Relaxed point defects in BeRb2Se2 (Ibam)

Each is one defect in a periodic cell, named by the atoms that it adds and removes. Nearby atoms may have rearranged, and its site needn't be the most stable one. Unless it was free, the lattice is the bulk crystal's, which may come from another functional.

Se in place of one Rb atom (Be10Rb19Se21, charge -2, atomic moments summing to 0.6 μB), loosely relaxed in r2SCAN+rVV10:
50
Lattice="-3.4996 6.6985 -9.2257 -3.4996 -6.6985 -9.2257 -10.4989 6.6985 3.0752" pbc="T T T"
Be -7 -0.213 -16.86
Se -8.158 1.163 -15.392
Se -5.825 -1.358 -15.253
Be -7.008 -0.044 -13.806
Rb -9.378 2.072 -12.353
Rb -5.858 4.698 -12.377
Se -9.263 5.545 -12.431
Se -8.291 -1.178 -12.3
Se -5.85 1.236 -12.309
Rb -12.844 4.856 -12.272
Be -7.145 0.064 -10.763
Be -10.418 6.806 -10.835
Rb -4.631 1.801 -9.261
Rb -8.151 4.835 -9.289
Se -11.516 5.536 -9.344
Se -9.264 8.06 -9.264
Rb -12.846 8.634 -9.29
Rb -5.533 -4.611 -9.207
Rb -9.424 -1.892 -9.217
Se -6.15 -1.208 -9.227
Se -8.303 1.4 -9.241
Se -4.708 5.266 -9.218
Rb -11.827 2.125 -9.047
Rb -14.865 4.788 -8.817
Be -7.152 0.1 -7.702
Be -10.481 6.697 -7.696
Rb -4.398 -1.88 -6.558
Se -5.834 1.291 -6.219
Rb -9.556 2.191 -6.151
Se -9.166 5.601 -6.183
Se -11.702 7.872 -6.184
Rb -8.11 8.783 -6.201
Se -8.297 -1.108 -6.136
Se -12.745 0.797 -6.12
Se -12.884 3.754 -6.143
Rb -5.864 4.685 -6.133
Rb -11.62 11.217 -6.103
Be -6.993 0.083 -4.685
Be -10.501 6.68 -4.676
Rb -11.818 2.086 -3.231
Se -8.133 1.363 -3.137
Rb -4.587 2.066 -3.096
Rb -8.18 4.804 -3.104
Se -9.321 8.059 -3.062
Rb -12.8 8.623 -3.051
Se -1.164 1.176 -3.023
Se -11.54 5.496 -3.046
Be -10.458 6.723 -1.529
Se -9.319 5.385 -0.014
Be -10.511 6.505 1.545

Se in place of one Be atom (Be9Rb20Se21, charge +2), relaxed in r2SCAN+rVV10:
50
Lattice="-3.4996 6.6985 -9.2257 -3.4996 -6.6985 -9.2257 -10.4989 6.6985 3.0752" pbc="T T T"
Se -6.999 -0.005 -16.917
Se -5.81 -1.343 -15.162
Se -8.137 1.359 -15.163
Be -6.974 -0.003 -13.615
Rb -5.953 4.686 -12.462
Se -8.173 -1.254 -12.273
Se -5.78 1.235 -12.255
Rb -12.787 4.707 -12.285
Se -9.349 5.442 -12.318
Rb -9.412 1.991 -12.184
Be -10.496 6.696 -10.766
Be -6.993 -0.01 -10.719
Se -4.681 5.346 -9.451
Rb -5.944 -4.693 -9.282
Rb -11.584 1.989 -9.345
Rb -9.335 -1.981 -9.227
Se -5.843 -1.268 -9.203
Se -8.153 1.246 -9.222
Rb -4.621 1.886 -9.203
Rb -8.206 4.705 -9.248
Se -11.645 5.44 -9.216
Se -9.317 7.945 -9.236
Rb -12.796 8.663 -9.203
Rb -15.041 4.687 -9.074
Be -7.021 0.004 -7.675
Be -10.472 6.705 -7.696
Se -12.854 1.351 -6.365
Rb -4.676 -1.879 -6.175
Se -5.85 1.267 -6.155
Rb -2.371 1.889 -6.179
Rb -9.3 2.01 -6.163
Se -9.299 5.47 -6.158
Se -11.642 7.964 -6.152
Rb -11.573 11.385 -6.204
Se -8.194 -1.228 -6.149
Rb -5.918 4.688 -6.106
Rb -12.817 4.814 -6.134
Rb -8.191 8.709 -6.145
Be -7.02 0.007 -4.611
Be -10.473 6.702 -4.632
Se -8.176 1.247 -3.071
Se -1.21 1.235 -3.124
Rb -4.696 1.965 -3.102
Rb -8.156 4.719 -3.08
Se -11.651 5.432 -3.104
Se -9.341 7.946 -3.085
Rb -11.546 2.009 -3.022
Be -10.499 6.688 -1.588
Se -9.318 5.443 -0.036
Be -10.522 6.686 1.309

Se in place of one Be atom (Be9Rb20Se21, charge +1, atomic moments summing to 0.6 μB), loosely relaxed in r2SCAN+rVV10:
50
Lattice="-3.4996 6.6985 -9.2257 -3.4996 -6.6985 -9.2257 -10.4989 6.6985 3.0752" pbc="T T T"
Se -6.996 0.022 -16.917
Se -5.962 -1.51 -15.053
Se -7.95 1.509 -15.05
Be -6.96 -0.027 -13.586
Rb -5.919 4.58 -12.506
Rb -12.868 4.733 -12.254
Se -9.349 5.458 -12.315
Se -8.25 -1.202 -12.209
Se -5.689 1.129 -12.18
Rb -9.403 2 -12.168
Be -10.496 6.7 -10.766
Be -7.001 -0.027 -10.679
Se -4.53 5.188 -9.555
Rb -11.59 2 -9.365
Rb -5.912 -4.804 -9.262
Rb -8.124 4.735 -9.277
Se -9.305 7.959 -9.252
Rb -9.347 -1.984 -9.182
Se -8.151 1.271 -9.191
Rb -4.607 1.827 -9.153
Se -11.644 5.458 -9.218
Rb -12.792 8.719 -9.194
Se -5.901 -1.32 -9.146
Rb -15.073 4.579 -9.028
Be -10.453 6.725 -7.716
Be -7.05 0.015 -7.642
Se -13.043 1.51 -6.483
Rb -4.653 -1.821 -6.16
Rb -2.386 1.827 -6.229
Rb -9.369 2.042 -6.154
Se -9.256 5.5 -6.198
Se -11.599 7.999 -6.175
Rb -8.123 8.74 -6.151
Rb -11.635 11.47 -6.159
Se -8.236 -1.2 -6.109
Se -5.892 1.301 -6.132
Rb -5.859 4.772 -6.148
Rb -12.84 4.876 -6.149
Be -10.443 6.713 -4.664
Be -7.04 0.026 -4.591
Se -1.304 1.129 -3.202
Se -11.592 5.378 -3.162
Se -8.188 1.26 -3.054
Rb -4.701 2.02 -3.114
Rb -8.145 4.716 -3.124
Se -9.343 7.97 -3.115
Rb -11.579 1.893 -3.046
Be -10.492 6.67 -1.628
Se -9.243 5.497 -0.098
Be -10.533 6.672 1.279

Rb in place of one Se atom (Be10Rb21Se19, charge +1), loosely relaxed in r2SCAN+rVV10:
50
Lattice="-3.4996 6.6985 -9.2257 -3.4996 -6.6985 -9.2257 -10.4989 6.6985 3.0752" pbc="T T T"
Be -6.974 -0.151 -17.069
Se -8.009 1.269 -15.549
Rb -15.06 4.861 -15.405
Be -6.957 -0.046 -13.916
Rb -4.71 -2.041 -12.389
Se -8.187 -1.283 -12.392
Rb -9.283 1.91 -12.372
Se -16.315 5.408 -12.381
Se -5.811 1.154 -12.294
Rb -12.84 4.643 -12.278
Rb -5.857 4.711 -12.345
Se -9.372 5.365 -12.263
Be -7.043 -0.122 -10.803
Be -10.537 6.628 -10.732
Se -5.992 -1.487 -9.255
Rb -11.571 1.849 -9.284
Se -9.351 7.868 -9.254
Rb -9.406 -2.075 -9.234
Se -8.18 1.131 -9.247
Rb -4.873 2.061 -9.243
Rb -8.261 4.618 -9.217
Se -4.765 5.351 -9.243
Rb -12.791 8.671 -9.186
Se -11.747 5.416 -9.078
Be -7.025 -0.13 -7.694
Be -10.445 6.721 -7.645
Se -5.787 1.144 -6.189
Rb -9.169 1.958 -6.15
Rb -5.845 4.705 -6.174
Rb -4.703 -2.032 -6.089
Se -8.165 -1.302 -6.131
Rb -13.2 2.858 -6.134
Se -9.36 5.42 -6.129
Rb -13.352 5.991 -6.107
Se -11.324 8.265 -6.123
Rb -8.015 8.641 -6.14
Be -6.997 -0.082 -4.598
Be -10.418 6.741 -4.607
Se -11.717 5.473 -3.159
Se -8.161 1.183 -3.065
Rb -4.673 1.916 -3.106
Rb -8.164 4.673 -3.064
Rb -11.548 1.894 -2.956
Se -9.268 7.881 -3.02
Rb -12.785 8.699 -3.029
Be -10.481 6.667 -1.515
Rb -2.594 1.727 -0.03
Se -9.384 5.369 0.011
Se -11.573 7.943 0.113
Be -10.498 6.547 1.635

Rb in place of one Se atom (Be10Rb21Se19, charge +3), loosely relaxed in r2SCAN+rVV10:
50
Lattice="-3.4996 6.6985 -9.2257 -3.4996 -6.6985 -9.2257 -10.4989 6.6985 3.0752" pbc="T T T"
Be -7.224 -0.359 -16.552
Se -8.037 1.308 -15.522
Be -6.909 0.018 -13.821
Se -8.133 -1.235 -12.405
Rb -9.298 1.948 -12.409
Rb -6.058 4.65 -12.382
Se -5.799 1.241 -12.291
Rb -12.805 4.699 -12.295
Se -9.399 5.412 -12.285
Se -16.208 5.476 -12.323
Be -6.997 -0.024 -10.797
Be -10.556 6.665 -10.747
Rb -11.469 2.018 -9.471
Rb -9.312 -1.985 -9.293
Se -5.893 -1.331 -9.254
Se -8.133 1.247 -9.274
Rb -4.697 2.016 -9.231
Rb -15.145 4.725 -9.24
Rb -8.211 4.733 -9.217
Se -4.48 5.568 -9.23
Se -9.428 7.931 -9.217
Rb -12.802 8.66 -9.159
Se -11.72 5.41 -9.146
Be -7.012 -0.027 -7.718
Be -10.522 6.695 -7.659
Rb -4.759 -1.968 -6.152
Se -8.225 -1.211 -6.175
Se -5.805 1.208 -6.173
Rb -13.057 1.894 -6.201
Rb -9.079 2.049 -6.178
Rb -11.583 11.347 -6.168
Rb -2.356 1.985 -6.09
Rb -6.001 4.642 -6.096
Rb -13.027 5.265 -6.066
Se -9.406 5.427 -6.118
Se -11.602 8.048 -6.096
Rb -8.184 8.692 -6.128
Be -7.024 -0.021 -4.613
Be -10.49 6.716 -4.577
Se -8.171 1.243 -3.073
Rb -4.729 1.964 -3.097
Rb -8.131 4.722 -3.071
Se -9.317 7.935 -3.07
Se -11.692 5.476 -3.024
Rb -11.475 2.043 -2.849
Be -10.45 6.708 -1.577
Rb -2.652 1.912 -0.014
Se -9.248 5.446 -0.012
Se -11.583 7.975 0.111
Be -10.755 6.319 1.145

Rb in place of one Se atom (Be10Rb21Se19, charge -1), relaxed in r2SCAN+rVV10:
50
Lattice="-3.4996 6.6985 -9.2257 -3.4996 -6.6985 -9.2257 -10.4989 6.6985 3.0752" pbc="T T T"
Be -6.785 -0.176 -16.55
Rb -15.149 5.043 -15.352
Se -8.12 1.2 -15.289
Se -5.946 -1.573 -15.049
Be -7.028 -0.123 -13.692
Rb -5.827 4.629 -12.357
Rb -9.332 1.949 -12.251
Rb -12.927 4.728 -12.317
Se -9.286 5.411 -12.299
Rb -4.666 -2.135 -12.186
Se -8.307 -1.249 -12.173
Se -5.797 1.106 -12.184
Rb -15.079 8.61 -12.067
Be -10.474 6.673 -10.797
Be -7.033 -0.074 -10.681
Rb -11.603 1.88 -9.402
Rb -8.122 4.728 -9.254
Se -9.331 7.978 -9.299
Se -5.925 -1.387 -9.169
Se -8.118 1.255 -9.178
Rb -4.677 2.118 -9.207
Se -11.629 5.431 -9.24
Se -4.39 5.605 -9.208
Rb -12.826 8.563 -9.243
Rb -9.509 -1.926 -9.115
Be -6.986 -0.046 -7.658
Be -10.434 6.769 -7.747
Rb -13.043 5.42 -6.251
Se -5.765 1.196 -6.166
Se -9.299 5.525 -6.237
Se -11.504 8.176 -6.219
Rb -8.099 8.724 -6.166
Rb -4.665 -2.035 -6.122
Se -8.133 -1.26 -6.111
Rb -9.198 2.036 -6.14
Rb -13.305 2.152 -6.104
Rb -5.825 4.711 -6.147
Be -10.456 6.748 -4.701
Be -6.959 -0.042 -4.609
Se -11.723 5.432 -3.27
Rb -8.179 4.644 -3.238
Se -8.122 1.206 -3.092
Rb -4.628 2.002 -3.149
Se -9.319 7.896 -3.127
Rb -12.818 8.579 -3.147
Be -10.538 6.578 -1.676
Se -9.468 5.117 -0.315
Se -11.686 7.82 -0.074
Rb -2.59 1.748 -0.005
Be -10.32 6.507 1.204

Rb in place of one Se atom (Be10Rb21Se19, charge +2, atomic moments summing to 0.5 μB), relaxed in r2SCAN+rVV10:
50
Lattice="-3.4996 6.6985 -9.2257 -3.4996 -6.6985 -9.2257 -10.4989 6.6985 3.0752" pbc="T T T"
Be -7.117 -0.312 -16.612
Se -8.061 1.256 -15.475
Rb -15.06 4.884 -15.391
Be -6.94 -0.039 -13.795
Se -8.169 -1.263 -12.35
Rb -5.974 4.624 -12.396
Se -5.785 1.186 -12.288
Rb -9.299 1.933 -12.342
Rb -12.809 4.681 -12.299
Se -16.281 5.368 -12.25
Se -9.354 5.4 -12.279
Be -6.988 -0.066 -10.776
Be -10.541 6.657 -10.76
Se -8.097 1.213 -9.253
Rb -11.491 1.903 -9.331
Se -9.432 7.949 -9.255
Rb -9.356 -1.989 -9.238
Se -5.887 -1.406 -9.246
Rb -4.7 2.049 -9.232
Rb -15.143 4.679 -9.238
Rb -8.229 4.701 -9.216
Se -4.515 5.561 -9.225
Rb -12.813 8.625 -9.198
Se -11.695 5.411 -9.141
Be -6.982 -0.061 -7.699
Be -10.472 6.75 -7.667
Se -8.15 -1.255 -6.16
Se -5.77 1.186 -6.181
Rb -9.149 2.033 -6.165
Rb -13.534 2.388 -6.197
Rb -4.713 -1.991 -6.118
Rb -2.327 1.961 -6.12
Rb -5.942 4.641 -6.111
Se -9.342 5.501 -6.142
Rb -13.049 5.556 -6.105
Se -11.483 8.202 -6.117
Rb -8.123 8.716 -6.121
Be -6.995 -0.041 -4.616
Be -10.432 6.77 -4.603
Se -8.158 1.207 -3.085
Rb -4.71 1.951 -3.112
Rb -8.144 4.676 -3.121
Se -11.683 5.472 -3.108
Rb -11.502 1.945 -2.952
Se -9.279 7.921 -3.033
Be -10.466 6.661 -1.602
Se -9.34 5.329 -0.083
Rb -2.787 1.782 -0.008
Se -11.611 7.922 0.08
Be -10.665 6.353 1.207

Be in place of one Se atom (Be11Rb20Se19, charge +2), loosely relaxed in r2SCAN+rVV10:
50
Lattice="-3.4996 6.6985 -9.2257 -3.4996 -6.6985 -9.2257 -10.4989 6.6985 3.0752" pbc="T T T"
Be -7.059 -0.098 -16.443
Se -8.171 1.297 -15.335
Be -6.966 0.023 -13.745
Rb -5.971 4.665 -12.367
Se -8.149 -1.233 -12.319
Se -5.797 1.268 -12.297
Rb -9.379 1.979 -12.268
Rb -12.783 4.705 -12.287
Se -9.332 5.456 -12.312
Se -16.274 5.409 -12.228
Be -6.985 0.021 -10.766
Be -10.501 6.695 -10.769
Rb -9.302 -1.965 -9.261
Rb -6.004 -4.624 -9.221
Se -5.807 -1.217 -9.237
Se -8.156 1.266 -9.24
Rb -11.614 1.982 -9.235
Rb -4.64 1.985 -9.233
Rb -8.2 4.728 -9.231
Rb -15.099 4.756 -9.179
Se -11.65 5.423 -9.22
Se -4.338 5.773 -9.221
Se -9.346 7.945 -9.22
Rb -12.822 8.616 -9.223
Be -6.998 0.019 -7.702
Be -10.505 6.684 -7.683
Rb -4.685 -1.921 -6.178
Se -8.16 -1.244 -6.17
Be -13.353 0.758 -6.156
Se -5.844 1.273 -6.165
Rb -2.38 1.935 -6.186
Rb -9.33 1.961 -6.159
Rb -11.526 11.32 -6.153
Rb -12.818 4.682 -6.135
Rb -5.934 4.685 -6.108
Se -9.339 5.437 -6.144
Se -11.684 7.916 -6.143
Rb -8.195 8.671 -6.13
Be -7.006 0.007 -4.621
Be -10.502 6.687 -4.615
Se -8.172 1.242 -3.081
Se -1.198 1.275 -3.114
Rb -11.585 1.997 -3.066
Rb -4.713 1.99 -3.093
Rb -8.131 4.71 -3.11
Se -11.676 5.437 -3.064
Se -9.332 7.945 -3.075
Be -10.486 6.697 -1.634
Se -9.301 5.391 -0.069
Be -10.603 6.563 1.06

Be in place of one Se atom (Be11Rb20Se19, charge +4), loosely relaxed in r2SCAN+rVV10:
50
Lattice="-3.4996 6.6985 -9.2257 -3.4996 -6.6985 -9.2257 -10.4989 6.6985 3.0752" pbc="T T T"
Be -6.985 -0.236 -16.584
Se -7.782 1.718 -16.495
Se -5.858 -1.313 -15.205
Be -6.714 -0.318 -13.417
Se -5.888 1.333 -12.368
Rb -9.281 1.956 -12.439
Rb -12.719 4.603 -12.325
Rb -5.954 4.714 -12.338
Se -9.322 5.417 -12.337
Se -8.088 -1.344 -12.173
Se -4.345 -5.03 -11.202
Be -10.544 6.626 -10.774
Be -6.943 0.126 -10.685
Se -8.154 1.361 -9.257
Rb -11.557 1.947 -9.327
Be -4.367 -5.773 -9.223
Rb -6.769 -3.717 -9.229
Rb -9.549 -1.701 -9.233
Se -5.565 -0.863 -9.241
Rb -4.594 2.123 -9.189
Rb -8.154 4.808 -9.249
Se -11.597 5.313 -9.219
Se -4.198 5.442 -9.201
Se -9.528 7.973 -9.223
Rb -12.863 8.524 -9.193
Rb -14.893 4.882 -9.091
Be -6.941 0.128 -7.726
Be -10.545 6.631 -7.679
Se -8.088 -1.283 -6.276
Rb -4.628 -1.767 -6.193
Rb -9.255 1.981 -6.172
Se -9.302 5.411 -6.155
Rb -8.191 8.592 -6.175
Se -5.871 1.361 -6.113
Rb -12.832 4.547 -6.145
Rb -5.883 4.748 -6.119
Se -11.736 7.819 -6.096
Rb -11.431 11.173 -6.093
Rb -2.303 1.837 -6.017
Be -10.496 6.605 -4.672
Be -7.008 -0.032 -4.644
Rb -7.997 4.452 -3.203
Se -8.249 1.095 -3.099
Rb -4.726 1.876 -3.06
Se -11.655 5.313 -3.104
Se -9.282 7.841 -3.087
Rb -11.536 1.907 -3.024
Be -10.187 6.304 -1.956
Se -9.419 5.339 -0.13
Be -10.53 6.429 1.231

Be in place of one Se atom (Be11Rb20Se19, charge -2, atomic moments summing to 0.9 μB), loosely relaxed in r2SCAN+rVV10:
50
Lattice="-3.4996 6.6985 -9.2257 -3.4996 -6.6985 -9.2257 -10.4989 6.6985 3.0752" pbc="T T T"
Be -6.9 0.137 -16.81
Se -5.907 -1.349 -15.207
Se -8.306 1.166 -15.19
Be -7.066 -0.065 -13.74
Rb -5.782 4.689 -12.314
Rb -12.919 4.767 -12.319
Se -9.298 5.426 -12.31
Rb -4.663 -2.079 -12.193
Se -8.241 -1.288 -12.175
Se -5.85 1.192 -12.232
Rb -9.394 1.954 -12.18
Be -10.473 6.699 -10.79
Be -7.024 -0.033 -10.691
Se -11.651 5.46 -9.279
Se -9.299 7.957 -9.267
Rb -12.867 8.656 -9.27
Rb -5.687 -4.794 -9.214
Se -5.849 -1.272 -9.176
Se -8.166 1.246 -9.164
Rb -11.727 1.936 -9.232
Rb -4.651 1.97 -9.22
Rb -8.116 4.737 -9.243
Se -4.651 5.438 -9.229
Rb -9.429 -1.962 -9.127
Be -6.99 -0.022 -7.652
Be -10.482 6.723 -7.742
Rb -4.61 -2.071 -6.177
Rb -12.802 4.704 -6.214
Rb -5.805 4.701 -6.165
Se -9.293 5.501 -6.216
Se -11.65 7.989 -6.232
Rb -8.151 8.698 -6.194
Se -8.144 -1.263 -6.117
Be -12.919 1.211 -6.136
Se -5.788 1.214 -6.14
Rb -9.344 1.998 -6.127
Rb -11.777 11.627 -6.147
Be -10.502 6.72 -4.691
Be -6.966 -0.023 -4.614
Se -1.298 1.169 -3.239
Rb -8.181 4.724 -3.17
Se -11.677 5.439 -3.192
Rb -12.848 8.659 -3.193
Se -8.127 1.249 -3.092
Rb -11.71 1.926 -3.052
Rb -4.628 1.971 -3.083
Se -9.355 7.965 -3.139
Be -10.552 6.664 -1.626
Se -9.386 5.372 -0.156
Be -10.405 6.84 1.455

Be in place of one Se atom (Be11Rb20Se19, charge -4), relaxed in r2SCAN+rVV10:
50
Lattice="-3.4996 6.6985 -9.2257 -3.4996 -6.6985 -9.2257 -10.4989 6.6985 3.0752" pbc="T T T"
Be -7.087 0.761 -17.289
Se -8.236 1.149 -15.195
Se -5.756 -1.583 -14.934
Be -6.967 -0.182 -13.73
Se -9.256 5.393 -12.355
Rb -12.932 4.686 -12.343
Rb -5.672 4.651 -12.323
Se -5.847 1.161 -12.189
Rb -9.335 1.921 -12.203
Rb -15.204 8.521 -12.227
Se -8.236 -1.33 -12.119
Rb -4.557 -2.239 -11.986
Be -10.488 6.641 -10.834
Be -7.024 -0.041 -10.667
Rb -11.738 1.76 -9.274
Rb -8.204 4.684 -9.267
Se -11.628 5.396 -9.307
Se -4.939 5.527 -9.25
Se -9.398 7.964 -9.323
Rb -12.911 8.514 -9.306
Rb -6.14 -4.559 -9.183
Se -8.182 1.241 -9.154
Rb -4.657 2.055 -9.2
Rb -9.493 -1.959 -9.095
Se -5.837 -1.205 -9.138
Be -10.497 6.709 -7.77
Be -6.994 -0.005 -7.641
Be -14.15 0.667 -7.225
Se -9.263 5.553 -6.263
Rb -4.547 -2.129 -6.213
Be -12.723 1.582 -6.152
Rb -5.666 4.721 -6.179
Rb -12.831 4.763 -6.207
Se -11.632 8.018 -6.244
Rb -8.151 8.695 -6.181
Se -8.125 -1.281 -6.133
Se -5.765 1.218 -6.135
Rb -9.338 2.079 -6.137
Rb -12.022 11.788 -6.111
Be -10.476 6.713 -4.7
Be -6.953 -0.056 -4.633
Rb -8.106 4.622 -3.339
Se -1.231 1.09 -3.191
Se -11.641 5.424 -3.213
Se -9.285 7.9 -3.161
Se -8.123 1.17 -3.13
Rb -4.578 1.93 -3.132
Rb -12.768 8.579 -3.13
Be -10.462 6.512 -1.586
Se -9.252 5.085 -0.383

Be in place of one Se atom (Be11Rb20Se19, charge +3, atomic moments summing to 0.4 μB), loosely relaxed in r2SCAN+rVV10:
50
Lattice="-3.4996 6.6985 -9.2257 -3.4996 -6.6985 -9.2257 -10.4989 6.6985 3.0752" pbc="T T T"
Be -6.86 -0.25 -16.741
Se -7.913 1.614 -16.381
Se -5.788 -1.307 -15.244
Be -6.684 -0.296 -13.491
Rb -9.269 1.979 -12.459
Se -5.873 1.345 -12.385
Rb -12.74 4.619 -12.339
Rb -5.889 4.807 -12.267
Se -9.322 5.44 -12.327
Se -8.09 -1.301 -12.237
Se -4.434 -5.087 -11.236
Be -10.563 6.643 -10.775
Be -6.949 0.131 -10.722
Rb -9.469 -1.732 -9.254
Se -5.622 -0.912 -9.253
Se -8.158 1.36 -9.27
Be -4.112 -5.745 -9.195
Rb -6.7 -3.847 -9.172
Rb -11.609 1.941 -9.247
Rb -4.59 2.057 -9.195
Rb -8.164 4.814 -9.24
Se -11.637 5.333 -9.221
Se -4.387 5.377 -9.203
Se -9.564 7.986 -9.219
Rb -12.887 8.559 -9.208
Rb -14.942 4.806 -9.094
Be -6.947 0.118 -7.727
Be -10.579 6.637 -7.674
Se -8.082 -1.289 -6.263
Rb -4.628 -1.822 -6.192
Rb -9.29 1.952 -6.187
Rb -5.848 4.825 -6.179
Se -9.335 5.402 -6.154
Rb -8.22 8.594 -6.162
Se -5.867 1.359 -6.119
Rb -12.86 4.501 -6.131
Se -11.744 7.832 -6.087
Rb -11.491 11.245 -6.133
Rb -2.291 1.869 -5.992
Be -10.512 6.609 -4.656
Be -7.002 -0.02 -4.646
Rb -7.985 4.478 -3.223
Se -8.252 1.12 -3.107
Rb -11.599 1.916 -3.119
Se -11.647 5.335 -3.075
Se -9.273 7.844 -3.075
Rb -4.718 1.907 -3.048
Be -10.169 6.314 -1.904
Se -9.362 5.366 -0.099
Be -10.391 6.45 1.401

Be in place of one Se atom (Be11Rb20Se19, charge -1, atomic moments summing to 0.4 μB), relaxed in r2SCAN+rVV10:
50
Lattice="-3.4996 6.6985 -9.2257 -3.4996 -6.6985 -9.2257 -10.4989 6.6985 3.0752" pbc="T T T"
Be -6.83 0.133 -16.633
Se -5.878 -1.345 -15.16
Se -8.245 1.218 -15.171
Be -7.046 -0.038 -13.693
Rb -12.9 4.727 -12.313
Rb -5.784 4.73 -12.294
Se -9.304 5.448 -12.313
Rb -4.657 -2.04 -12.166
Se -8.222 -1.262 -12.166
Se -5.841 1.239 -12.201
Rb -9.389 1.978 -12.192
Be -10.489 6.689 -10.793
Be -7.021 0.009 -10.676
Rb -11.699 1.942 -9.302
Rb -8.081 4.761 -9.258
Se -11.656 5.425 -9.278
Se -9.319 7.943 -9.261
Rb -12.858 8.625 -9.259
Rb -5.759 -4.701 -9.218
Se -5.828 -1.204 -9.161
Se -8.192 1.281 -9.153
Rb -4.66 2.063 -9.19
Se -4.398 5.71 -9.223
Rb -9.403 -1.96 -9.148
Be -10.502 6.681 -7.744
Be -7.008 0.024 -7.642
Rb -4.646 -2.012 -6.157
Rb -12.837 4.628 -6.218
Rb -5.799 4.755 -6.171
Se -9.331 5.422 -6.228
Se -11.686 7.925 -6.228
Rb -8.151 8.659 -6.203
Se -8.154 -1.264 -6.125
Be -13.119 0.95 -6.149
Se -5.844 1.277 -6.128
Rb -9.54 1.884 -6.124
Rb -11.696 11.478 -6.143
Be -10.517 6.671 -4.703
Be -6.997 0 -4.611
Rb -8.147 4.69 -3.198
Se -11.7 5.409 -3.201
Se -9.341 7.921 -3.179
Rb -12.859 8.641 -3.191
Se -8.177 1.23 -3.089
Rb -4.632 1.978 -3.086
Rb -11.685 1.951 -2.989
Be -10.534 6.646 -1.679
Se -9.368 5.342 -0.205
Se -11.74 7.897 -0.201
Be -10.334 6.819 1.263

Be in place of one Se atom (Be11Rb20Se19, charge -3, atomic moments summing to 0.4 μB), loosely relaxed in r2SCAN+rVV10:
50
Lattice="-3.4996 6.6985 -9.2257 -3.4996 -6.6985 -9.2257 -10.4989 6.6985 3.0752" pbc="T T T"
Be -6.906 0.092 -16.889
Se -5.92 -1.38 -15.206
Se -8.327 1.134 -15.195
Be -7.08 -0.085 -13.756
Rb -5.782 4.665 -12.336
Rb -12.927 4.8 -12.319
Se -9.288 5.425 -12.322
Rb -4.661 -2.09 -12.175
Se -8.27 -1.297 -12.178
Se -5.87 1.17 -12.24
Rb -9.39 1.954 -12.173
Be -10.452 6.715 -10.794
Be -7.05 -0.048 -10.691
Se -11.637 5.494 -9.288
Se -9.272 7.975 -9.276
Rb -12.879 8.651 -9.271
Rb -5.625 -4.813 -9.209
Se -5.911 -1.308 -9.175
Se -8.175 1.243 -9.173
Rb -11.761 1.947 -9.197
Rb -4.643 1.907 -9.235
Rb -8.151 4.727 -9.236
Se -4.721 5.31 -9.236
Rb -9.449 -1.957 -9.109
Be -7.006 -0.026 -7.656
Be -10.463 6.758 -7.745
Rb -4.592 -2.086 -6.206
Se -5.762 1.192 -6.153
Rb -5.821 4.67 -6.16
Rb -12.791 4.765 -6.215
Se -9.26 5.561 -6.212
Se -11.607 8.046 -6.236
Rb -8.134 8.731 -6.2
Se -8.13 -1.261 -6.106
Be -12.877 1.242 -6.129
Rb -9.324 2.051 -6.129
Rb -11.778 11.673 -6.141
Be -10.484 6.758 -4.688
Be -6.953 -0.015 -4.618
Se -1.319 1.146 -3.221
Rb -8.204 4.728 -3.173
Se -11.657 5.474 -3.182
Rb -12.84 8.658 -3.199
Se -8.097 1.268 -3.09
Rb -11.744 1.926 -3.075
Rb -4.617 1.974 -3.088
Se -9.346 7.993 -3.124
Be -10.548 6.672 -1.6
Se -9.392 5.353 -0.145
Be -10.411 6.795 1.546
